Relaxed structures: Pnma GdAlO3(100) on F-43m BeSe(110)

1 cell of GdAlO3(100) on 2 of BeSe(110), with [001] along [001]; the film is strained by −1.1% and −1.5% in the plane and +1.5% along its normal. The learned potential PET-MAD placed the film on the substrate, for up to three pairs of terminations. DFT then relaxed up to 6 Å on each side of the interface, with the rest of the substrate held and the rest of the film rigid, and the same atoms of each slab alone.

The interface (14 Al, 20 Be, 14 Gd, 42 O and 20 Se atoms), relaxed in r2SCAN+rVV10:
110
Lattice="0 5.1555 0 -7.291 0 0 0 0 50.4" pbc="T T F"
Se -7.289 1.208 7.226
Se -3.643 1.208 7.226
Be -5.466 2.209 7.773
Be -1.821 2.209 7.773
Be -7.288 0.011 9.104
Be -3.643 0.011 9.104
Se -5.467 3.871 9.166
Se -1.821 3.871 9.166
Se -7.29 1.28 10.973
Se -3.645 1.28 10.973
Be -5.467 2.573 10.995
Be -1.821 2.573 10.995
Be -3.646 0 12.794
Be 0 0 12.794
Se -5.468 3.867 12.794
Se -1.823 3.867 12.794
Se -3.646 1.289 14.617
Se 0 1.289 14.617
Be -5.468 2.578 14.617
Be -1.823 2.578 14.617
Be -3.646 0 16.44
Be 0 0 16.44
Se -5.468 3.867 16.44
Se -1.823 3.867 16.44
Se -3.646 1.289 18.262
Se 0 1.289 18.262
Be -5.468 2.578 18.262
Be -1.823 2.578 18.262
Se -5.469 3.865 20.069
Se -1.823 3.875 20.062
Be -7.289 5.153 20.081
Be -3.648 5.153 20.081
Se -3.64 1.291 21.901
Se -0.006 1.291 21.9
Be -5.469 2.587 21.883
Be -1.823 2.581 21.857
Se -1.823 3.734 23.712
Se -5.468 3.894 23.687
Be -3.508 0.089 23.782
Be -0.138 0.089 23.782
O -3.487 0.865 25.169
O -0.157 0.865 25.169
Gd -5.467 2.003 25.838
Gd -1.822 2.077 26.38
Al -3.599 4.726 26.464
Al -0.044 4.726 26.463
O -5.467 4.997 26.499
O -1.822 4.343 26.553
O -6.996 3.077 27.221
O -3.939 3.078 27.222
O -3.417 0.598 27.927
O -0.225 0.598 27.925
O -1.822 2.485 28.801
Gd -5.467 4.685 28.756
Al -3.637 2.116 28.93
Al -0.006 2.116 28.929
O -5.467 1.779 29.061
Gd -1.82 4.739 29.205
O -7.015 3.61 30.051
O -3.916 3.612 30.055
O -3.358 1.032 30.515
O -0.29 1.035 30.509
Gd -5.471 2.176 31.358
O -1.808 4.26 31.525
Al -3.646 4.69 31.625
Al 0 4.69 31.625
O -5.483 5.12 31.724
Gd -1.821 2.05 31.889
O -6.957 3.18 32.76
O -3.957 3.203 32.755
O -3.311 0.603 33.167
O -0.313 0.625 33.17
Gd -5.467 4.625 34.038
O -1.838 2.542 34.203
Al -3.646 2.111 34.302
Al 0 2.112 34.302
O -5.453 1.681 34.401
Gd -1.826 4.755 34.568
O -6.979 3.598 35.435
O -3.981 3.622 35.437
O -3.334 1.022 35.848
O -0.335 1.044 35.844
Gd -5.471 2.176 36.713
O -1.808 4.26 36.881
Al -3.646 4.69 36.98
Al 0 4.69 36.981
O -5.483 5.12 37.08
Gd -1.821 2.05 37.245
O -6.973 3.165 38.07
O -3.964 3.168 38.065
O -3.332 0.604 38.533
O -0.322 0.607 38.536
Gd -5.472 4.639 39.327
O -1.826 2.53 39.571
Al -7.279 2.107 39.66
Al -3.661 2.106 39.659
O -5.47 1.68 39.77
Gd -1.825 4.803 39.956
O -6.992 3.654 40.671
O -3.95 3.653 40.669
O -3.354 1.029 41.257
O -0.296 1.028 41.259
Gd -5.47 2.139 42.136
Al -7.204 4.56 42.234
Al -3.737 4.561 42.233
O -1.826 4.481 42.324
O -5.47 5.116 42.527
Gd -1.825 2.234 42.589
O -7.17 3.031 43.234
O -3.77 3.032 43.234

The strained slab of Pnma GdAlO3(100) alone (14 Al, 14 Gd and 42 O atoms), relaxed in r2SCAN+rVV10:
70
Lattice="0 5.1555 0 -7.291 0 0 0 0 32" pbc="T T F"
O -3.529 1.189 7.022
O -0.113 1.189 7.021
Gd -5.467 2.026 7.682
O -1.821 4.304 7.755
O -5.466 4.862 7.911
Al -3.56 4.837 8.033
Al -0.083 4.837 8.032
Gd -1.821 2.096 8.136
O -7.028 3.232 9.038
O -3.905 3.233 9.039
O -3.371 0.607 9.585
O -0.27 0.607 9.584
Gd -5.466 4.596 10.334
O -1.822 2.509 10.544
Al -3.631 2.127 10.632
Al -0.011 2.127 10.631
O -5.466 1.746 10.674
Gd -1.819 4.745 10.941
O -6.985 3.612 11.767
O -3.943 3.614 11.769
O -3.351 1.039 12.208
O -0.294 1.041 12.203
Gd -5.47 2.187 13.057
O -1.807 4.271 13.224
Al -3.645 4.701 13.324
Al 0.001 4.701 13.324
O -5.482 5.131 13.423
Gd -1.82 2.061 13.588
O -6.956 3.191 14.459
O -3.956 3.214 14.454
O -3.31 0.614 14.865
O -0.312 0.636 14.868
Gd -5.466 4.636 15.736
O -1.837 2.552 15.902
Al -3.645 2.122 16
Al 0.001 2.123 16
O -5.452 1.692 16.099
Gd -1.825 4.766 16.266
O -6.978 3.608 17.134
O -3.98 3.633 17.135
O -3.333 1.032 17.547
O -0.334 1.054 17.543
Gd -5.47 2.187 18.412
O -1.807 4.271 18.579
Al -3.645 4.701 18.679
Al 0.001 4.701 18.679
O -5.482 5.131 18.778
Gd -1.82 2.061 18.943
O -6.972 3.175 19.769
O -3.963 3.179 19.764
O -3.331 0.615 20.232
O -0.321 0.617 20.235
Gd -5.471 4.65 21.025
O -1.825 2.54 21.27
Al -7.278 2.118 21.359
Al -3.66 2.117 21.358
O -5.469 1.691 21.469
Gd -1.824 4.814 21.655
O -6.992 3.665 22.369
O -3.949 3.664 22.368
O -3.353 1.04 22.956
O -0.295 1.039 22.957
Gd -5.469 2.149 23.835
Al -7.203 4.571 23.932
Al -3.736 4.571 23.932
O -1.825 4.491 24.023
O -5.469 5.126 24.226
Gd -1.824 2.245 24.288
O -7.17 3.042 24.932
O -3.769 3.043 24.933
